Relaxed surfaces of SnGe7 (P-43m)

Miller indices refer to the conventional cell with roughly a = 5.8 Å. A slab's termination, or an adsorbate's site, needn't be the most stable one. Unless it was free, the lattice is the bulk crystal's, which may come from another functional.

A (100) slab (42 Ge and 6 Sn atoms), relaxed in r2SCAN+rVV10:
48
Lattice="5.7724 0 0 0 11.5449 0 0 0 31.5973" pbc="T T F"
Ge 2.95 9.077 7.16
Sn 4.641 11.205 7.706
Ge 1.86 3.808 8.271
Ge 1.243 10.222 8.652
Ge 3.829 1.959 8.76
Ge 3.89 7.618 8.919
Ge 0.094 2.916 9.922
Ge 2.855 5.575 9.877
Ge 2.764 0.004 10.109
Ge 0.04 8.597 10.067
Ge 4.369 4.289 11.367
Ge 1.564 7.164 11.378
Ge 4.21 9.995 11.428
Ge 1.426 1.548 11.491
Ge 2.926 2.921 12.884
Sn 0.028 5.756 12.923
Ge 2.873 8.589 12.929
Sn 5.736 11.507 12.91
Ge 4.252 1.476 14.39
Ge 1.528 4.272 14.411
Ge 4.298 7.232 14.418
Ge 1.454 9.996 14.395
Ge 0.016 2.854 15.767
Ge 2.917 5.743 15.828
Ge 5.757 8.626 15.83
Ge 2.856 11.515 15.769
Ge 1.474 1.46 17.179
Ge 4.318 4.223 17.202
Ge 1.52 7.249 17.207
Ge 4.244 10.045 17.187
Ge 2.9 2.817 18.669
Sn 0.037 5.734 18.687
Ge 2.846 8.693 18.713
Sn 5.745 11.529 18.675
Ge 4.346 7.321 20.106
Ge 4.209 1.392 20.219
Ge 1.563 4.222 20.169
Ge 1.403 10.062 20.23
Ge 5.733 2.824 21.531
Ge 3.009 5.776 21.488
Ge 5.678 8.688 21.675
Ge 2.917 11.348 21.72
Ge 1.882 1.846 22.678
Ge 1.943 7.731 22.837
Ge 4.53 4.449 22.945
Ge 3.912 9.58 23.326
Sn 1.131 5.432 23.891
Ge 2.823 3.305 24.437

A (110) slab (21 Ge and 3 Sn atoms), relaxed in r2SCAN+rVV10 with the first 8 atoms held:
24
Lattice="5.7724 0 0 0 8.1634 0 0 0 24.5537" pbc="T T F"
Sn 0 0 11.222
Ge 4.28 2.11 11.222
Ge 0 4.082 11.222
Ge 4.28 6.053 11.222
Ge 1.492 4.082 13.193
Ge 1.492 0 13.332
Ge 2.886 2.041 13.263
Ge 2.886 6.123 13.263
Ge 4.031 1.878 6.868
Ge 4.031 6.285 6.868
Sn 5.334 4.082 7.483
Ge 5.401 0 7.687
Ge 1.586 0 9.105
Ge 2.943 2.079 9.148
Ge 2.943 6.085 9.148
Ge 1.487 4.082 9.217
Ge 5.765 0 15.315
Ge 4.297 1.981 15.296
Ge 4.297 6.182 15.296
Sn 0.117 4.082 15.44
Ge 2.434 2.026 16.862
Ge 2.434 6.137 16.862
Ge 1.146 0 17.561
Ge 1.425 4.082 17.829

A (310) slab (42 Ge and 6 Sn atoms), relaxed in r2SCAN+rVV10 with the first 16 atoms held:
48
Lattice="5.7724 0 0 0 18.254 0 0 0 24.4128" pbc="T T F"
Ge 2.886 2.738 10.822
Ge 4.28 7.24 10.791
Ge 2.886 11.865 10.822
Ge 4.28 16.491 10.853
Ge 0 0 11.735
Ge 1.492 4.595 11.672
Sn 0 9.127 11.735
Ge 1.492 13.659 11.797
Ge 4.28 1.763 12.616
Ge 2.886 6.389 12.647
Ge 2.886 15.516 12.647
Ge 4.28 11.015 12.678
Ge 1.492 17.372 13.498
Sn 0 3.651 13.56
Ge 1.492 8.183 13.622
Ge 0 12.778 13.56
Ge 2.349 4.466 7.018
Ge 1.846 13.483 7.665
Sn 0.372 2.531 7.847
Ge 1.378 16.118 7.801
Ge 5.242 8.65 7.871
Ge 0.173 11.116 7.917
Ge 5.431 18.184 7.86
Ge 1.179 6.596 8.096
Ge 4.089 12.713 8.831
Ge 4.037 3.86 8.918
Ge 2.951 8.172 8.923
Ge 3.142 17.547 8.961
Ge 1.529 10.07 9.795
Sn 0.066 14.572 9.765
Ge 1.438 0.913 9.889
Ge 5.701 5.483 9.927
Ge 4.365 14.562 14.41
Ge 2.925 0.853 14.498
Ge 2.889 10.057 14.524
Ge 4.206 5.589 14.617
Ge 1.376 11.896 15.419
Ge 1.341 2.509 15.532
Ge 0.167 7.267 15.513
Sn 0.268 16.299 15.576
Ge 2.986 13.648 16.242
Ge 4.068 8.767 16.431
Ge 3.928 17.721 16.437
Ge 4.814 1.812 16.515
Ge 3.203 3.976 16.51
Ge 2.467 6.523 16.596
Sn 4.773 11.409 16.699
Ge 2.225 15.848 17.463

A (331) slab (56 Ge and 8 Sn atoms), relaxed in r2SCAN+rVV10 with the first 27 atoms held:
64
Lattice="8.1634 0 0 4.0817 17.7918 0 0 0 23.9374" pbc="T T F"
Ge 2.11 2.293 9.834
Ge 6.053 2.293 9.834
Ge 4.082 11.269 9.924
Ge 4.082 3.746 10.176
Sn 8.163 3.746 10.176
Ge 6.123 12.642 10.176
Ge 10.204 12.642 10.176
Ge 8.163 16.919 11.113
Ge 2.11 7.912 11.158
Ge 6.053 7.912 11.158
Ge 4.082 16.887 11.248
Ge 2.041 0.468 11.5
Ge 6.123 0.468 11.5
Ge 4.082 9.364 11.5
Sn 8.163 9.364 11.5
Ge 4.082 4.746 12.437
Ge 6.053 13.53 12.482
Ge 10.274 13.53 12.482
Ge 8.163 4.714 12.572
Ge 2.041 6.087 12.825
Ge 6.123 6.087 12.825
Ge 4.082 14.983 12.825
Sn 8.163 14.983 12.825
Ge 1.971 1.357 13.806
Ge 6.192 1.357 13.806
Ge 4.082 10.364 13.761
Ge 8.163 10.332 13.897
Ge 8.163 0.082 6.817
Ge 6.268 8.628 6.866
Ge 10.058 8.628 6.866
Ge 8.163 17.49 6.931
Sn 4.082 9.711 7.85
Ge 2.09 0.795 7.92
Ge 6.073 0.795 7.92
Ge 8.163 9.757 7.931
Ge 8.163 5.458 8.125
Ge 6.214 14.369 8.421
Ge 10.113 14.369 8.421
Sn 4.082 15.929 8.681
Ge 1.89 6.981 8.81
Ge 6.274 6.981 8.81
Ge 8.163 15.825 8.849
Ge 4.082 5.853 8.915
Ge 8.163 11.339 9.769
Ge 8.163 2.812 14.131
Ge 6.091 11.73 14.171
Ge 10.236 11.73 14.171
Sn 4.082 2.865 14.281
Ge 8.163 8.178 15.011
Ge 2.188 7.12 15.123
Ge 5.975 7.12 15.123
Ge 4.082 16.167 15.057
Ge 8.163 16.221 15.239
Ge 6.075 17.505 15.64
Ge 10.252 17.505 15.64
Sn 4.082 8.843 15.995
Ge 8.163 13.915 16.051
Ge 2.017 4.891 16.151
Ge 6.146 4.891 16.151
Sn 4.082 13.793 16.193
Ge 8.163 3.48 16.56
Ge 6.284 12.396 16.581
Ge 10.043 12.396 16.581
Ge 4.082 3.699 16.84

A (310) slab (84 Ge and 12 Sn atoms), relaxed in r2SCAN+rVV10:
96
Lattice="11.5449 0 0 0 18.254 0 0 0 25.3566" pbc="T T F"
Sn 10.973 0.924 7.008
Ge 2.012 15.056 7.096
Ge 3.615 13.015 7.554
Ge 3.161 8.167 7.803
Ge 9.851 12.733 7.792
Ge 9.34 8.641 7.902
Ge 8.892 17.453 7.926
Ge 3.814 3.929 7.958
Ge 2.183 5.928 8.116
Ge 10.988 10.578 8.116
Ge 10.55 3.09 8.434
Ge 2.459 16.922 8.547
Sn 0.02 14.538 8.841
Ge 1.683 9.967 8.853
Ge 1.287 0.833 9.041
Ge 11.54 5.28 9.058
Sn 5.348 14.232 9.08
Ge 7.807 9.883 9.28
Ge 7.63 0.626 9.388
Ge 5.355 5.171 9.387
Ge 10.12 7.201 9.844
Ge 2.881 11.991 9.827
Ge 2.796 2.65 9.905
Ge 8.646 2.767 9.932
Ge 4.27 7.269 9.894
Ge 8.718 12.034 9.909
Ge 10.067 16.449 9.92
Ge 4.355 16.466 10.002
Ge 7.313 4.672 10.734
Sn 0.068 9.124 10.823
Sn 5.777 9.214 10.769
Ge 1.492 4.503 10.917
Ge 1.392 13.652 10.886
Ge 7.21 13.708 10.874
Ge 11.522 18.171 10.915
Ge 5.786 18.25 10.886
Ge 4.223 1.726 11.711
Ge 10.033 1.702 11.747
Ge 8.67 6.491 11.727
Ge 4.238 11.114 11.723
Ge 8.696 15.495 11.748
Ge 2.873 6.389 11.763
Ge 10.041 11.011 11.762
Ge 2.882 15.433 11.765
Sn 5.689 3.691 12.562
Ge 7.32 17.345 12.606
Ge 7.27 8.27 12.706
Ge 11.536 12.749 12.687
Ge 5.763 12.807 12.67
Ge 1.497 17.285 12.65
Sn 11.461 3.611 12.794
Ge 1.548 8.211 12.75
Ge 2.898 0.811 13.63
Ge 8.646 0.913 13.594
Ge 4.26 5.6 13.609
Ge 9.995 5.576 13.646
Ge 2.923 10.06 13.609
Ge 8.654 10.122 13.592
Ge 10.011 14.442 13.634
Ge 4.268 14.544 13.594
Ge 7.265 2.798 14.44
Ge 5.75 7.384 14.441
Ge 0.013 7.306 14.471
Ge 1.438 11.848 14.482
Ge 7.165 11.904 14.471
Sn 5.84 16.432 14.534
Ge 1.541 2.63 14.622
Sn 0.004 16.341 14.588
Ge 2.873 4.534 15.425
Ge 4.294 9.107 15.436
Ge 10.127 9.09 15.355
Ge 2.946 13.522 15.447
Ge 10.043 0.033 15.463
Ge 4.347 0.1 15.513
Ge 8.568 4.652 15.451
Ge 8.653 13.564 15.53
Ge 11.127 2.131 15.969
Ge 1.858 6.676 15.968
Ge 2.035 15.673 16.077
Ge 5.767 2.021 16.299
Ge 7.059 6.469 16.315
Sn 11.12 11.323 16.277
Sn 5.792 11.018 16.515
Ge 7.456 15.588 16.503
Ge 8.232 8.633 16.81
Ge 4.777 4.211 16.923
Ge 7.955 1.374 17.24
Ge 5.216 14.978 17.241
Ge 9.587 3.373 17.399
Ge 3.12 8.102 17.43
Ge 3.567 16.915 17.455
Ge 4.079 12.822 17.565
Ge 8.934 17.389 17.554
Ge 9.387 12.541 17.802
Sn 5.201 6.378 18.348
Ge 7.785 10.5 18.261
